Relaxed point defects in Fe2CoSn (F-43m)

Each is one defect in a periodic cell, named by the atoms that it adds and removes. Nearby atoms may have rearranged, and its site needn't be the most stable one. Unless it was free, the lattice is the bulk crystal's, which may come from another functional.

Ta in place of one Fe atom (Co16Fe31Sn16Ta, net moment 98.2 μB), relaxed in r2SCAN:
64
Lattice="-5.9715 5.9715 -5.9715 5.9715 5.9715 -5.9715 5.9715 -5.9715 -5.9715" pbc="T T T"
Fe 4.483 4.481 -16.422
Fe 2.984 5.97 -14.924
Co 5.959 5.957 -14.91
Fe 4.483 1.497 -13.435
Sn 7.469 1.494 -13.435
Fe 1.498 4.481 -13.435
Sn 4.48 4.478 -13.431
Sn 1.496 7.467 -13.435
Fe 3.007 3.005 -11.958
Co 5.986 2.991 -11.946
Co 2.993 5.984 -11.946
Fe 4.483 -1.491 -10.447
Sn 7.469 -1.491 -10.449
Ta 1.497 1.495 -10.449
Sn 4.501 1.495 -10.449
Fe 7.467 1.495 -10.449
Sn 10.436 1.495 -10.449
Fe -1.489 4.481 -10.447
Sn 1.497 4.499 -10.449
Fe 4.483 4.481 -10.45
Sn -1.49 7.467 -10.449
Fe 1.496 7.466 -10.449
Sn 1.497 10.435 -10.448
Fe 5.972 -2.98 -8.962
Co 5.986 -0.002 -8.953
Fe 5.98 2.991 -8.952
Co 8.951 2.991 -8.953
Fe -2.979 5.97 -8.961
Co 0 5.984 -8.953
Fe 2.993 5.979 -8.952
Co 2.993 8.949 -8.953
Fe 0 8.954 -8.952
Fe 3.007 -0.014 -8.939
Fe -0.013 3.005 -8.939
Co 3.007 3.005 -8.939
Fe 4.483 -4.478 -7.463
Fe 1.498 -1.491 -7.463
Sn 4.479 -1.487 -7.466
Fe -1.489 1.497 -7.463
Fe 4.483 1.494 -7.463
Fe -4.476 4.481 -7.463
Sn -1.485 4.478 -7.466
Fe 1.496 4.481 -7.463
Sn 4.487 4.485 -7.459
Sn 1.497 1.495 -7.445
Fe 2.984 -2.98 -5.974
Co 5.959 -2.967 -5.987
Fe 0 -0.001 -5.964
Co 2.992 -0.002 -5.96
Fe 5.972 0.008 -5.974
Fe -2.979 2.982 -5.974
Co 0 2.991 -5.96
Fe 2.993 2.991 -5.965
Co 5.973 2.978 -5.972
Co -2.965 5.957 -5.987
Fe 0.01 5.97 -5.974
Co 2.979 5.971 -5.973
Fe 5.959 5.957 -5.987
Sn 1.496 -1.491 -4.477
Sn -1.49 1.495 -4.477
Fe 1.496 1.495 -4.477
Co 0.001 0 -2.994
Co 2.993 2.991 -2.995
Sn 1.497 1.496 -1.509

Ta in place of one Co atom (Co15Fe32Sn16Ta, net moment 100.3 μB), relaxed in r2SCAN:
64
Lattice="-5.9715 5.9715 -5.9715 5.9715 5.9715 -5.9715 5.9715 -5.9715 -5.9715" pbc="T T T"
Fe 4.486 4.486 -16.41
Co 5.952 5.952 -14.941
Sn 1.506 1.506 -13.434
Sn 4.466 4.466 -13.434
Fe 7.457 4.467 -13.429
Fe 4.467 7.457 -13.429
Co 5.991 2.998 -11.963
Co 2.998 5.991 -11.963
Fe 0.031 0.031 -11.912
Co 8.945 0.02 -11.923
Fe 2.986 2.986 -11.878
Fe 5.94 5.94 -11.912
Co 0.02 8.945 -11.923
Sn 4.569 1.402 -10.541
Fe 1.458 1.458 -10.485
Fe 7.476 1.485 -10.458
Fe 4.514 4.514 -10.485
Sn 1.402 4.569 -10.541
Fe 1.485 7.476 -10.458
Sn 1.506 -1.491 -10.437
Sn -1.491 1.506 -10.437
Sn 7.462 4.466 -10.437
Sn 4.466 7.462 -10.437
Fe 8.957 0 -8.957
Fe 2.986 0.065 -8.957
Fe 0.065 2.986 -8.957
Ta 2.986 2.986 -8.957
Fe 5.907 2.986 -8.957
Fe 2.986 5.907 -8.957
Fe 0 8.957 -8.957
Co 5.991 -0.02 -8.945
Co -0.02 5.991 -8.945
Fe 4.486 -4.467 -7.457
Sn 4.466 -1.491 -7.477
Fe 7.457 -1.485 -7.476
Sn 7.462 1.506 -7.477
Fe -4.467 4.486 -7.457
Sn -1.491 4.466 -7.477
Fe -1.485 7.457 -7.476
Sn 1.506 7.462 -7.477
Sn 1.402 1.402 -7.374
Fe 4.514 1.458 -7.429
Fe 1.458 4.514 -7.429
Sn 4.569 4.569 -7.374
Fe 2.986 -2.986 -5.972
Co 5.952 -2.998 -5.991
Co 2.998 -0.02 -5.952
Fe 5.94 0.031 -6.003
Fe -2.986 2.986 -5.972
Co -0.02 2.998 -5.952
Fe 2.986 2.986 -6.036
Fe 0.031 5.94 -6.003
Co -2.998 5.952 -5.991
Fe 4.467 -1.485 -4.486
Fe 1.485 1.485 -4.467
Sn 4.466 1.506 -4.481
Fe -1.485 4.467 -4.486
Sn 1.506 4.466 -4.481
Co 2.986 -2.986 -2.986
Co 0.02 0.02 -2.998
Fe 2.986 0 -2.986
Co -2.986 2.986 -2.986
Fe 0 2.986 -2.986
Co 2.986 2.986 -2.986

Ta in place of one Sn atom (Co16Fe32Sn15Ta, net moment 101.1 μB), relaxed in r2SCAN:
64
Lattice="-5.9715 5.9715 -5.9715 5.9715 5.9715 -5.9715 5.9715 -5.9715 -5.9715" pbc="T T T"
Fe 4.484 4.482 -16.413
Co 2.987 2.986 -14.926
Fe 4.481 1.495 -13.435
Fe 1.497 4.48 -13.435
Sn 4.482 4.48 -13.435
Co 2.993 0.006 -11.938
Fe 5.973 0.006 -11.938
Co 0.007 2.991 -11.938
Fe 2.986 2.985 -11.941
Co 5.977 2.985 -11.945
Fe 0.008 5.971 -11.938
Co 2.987 5.975 -11.944
Fe 7.47 1.493 -10.451
Fe 4.484 4.481 -10.456
Fe 1.495 7.468 -10.45
Fe 4.481 -1.491 -10.449
Fe 1.499 1.497 -10.446
Sn 4.487 1.505 -10.438
Fe -1.49 4.48 -10.449
Sn 1.506 4.485 -10.438
Sn 7.459 4.477 -10.441
Sn 4.479 7.457 -10.441
Co 2.987 -2.983 -8.958
Co 0.007 0.005 -8.952
Fe 2.986 0.002 -8.959
Co 5.977 -0.001 -8.958
Fe 8.957 0.006 -8.956
Co -2.98 2.984 -8.959
Fe 0.003 2.985 -8.959
Co 0 5.975 -8.958
Fe 0.008 8.955 -8.956
Co 3.019 3.017 -8.926
Fe 5.936 3.029 -8.915
Fe 3.031 5.934 -8.915
Co 5.949 5.947 -8.929
Fe 4.484 -4.469 -7.462
Fe 1.497 -1.491 -7.463
Sn 4.482 -1.492 -7.463
Fe -1.49 1.495 -7.464
Sn 1.506 1.505 -7.459
Fe 4.484 1.488 -7.463
Sn 7.459 1.503 -7.467
Fe -4.467 4.481 -7.463
Sn -1.491 4.48 -7.463
Fe 1.489 4.481 -7.463
Ta 4.484 4.482 -7.462
Sn 1.505 7.456 -7.466
Fe 2.985 -2.984 -5.966
Fe 0.008 0.006 -5.972
Co 2.987 0 -5.969
Fe -2.983 2.983 -5.966
Co 0 2.986 -5.969
Fe 3.031 3.029 -6.01
Co 5.948 3.015 -5.997
Co 3.018 5.946 -5.998
Fe 5.937 5.935 -6.009
Sn 4.487 -4.486 -4.487
Fe 1.496 1.494 -4.476
Sn 4.479 1.503 -4.487
Sn -4.484 4.485 -4.486
Sn 1.505 4.477 -4.487
Fe 2.989 0.006 -2.989
Fe 0.008 2.988 -2.989
Sn 1.488 1.487 -1.487
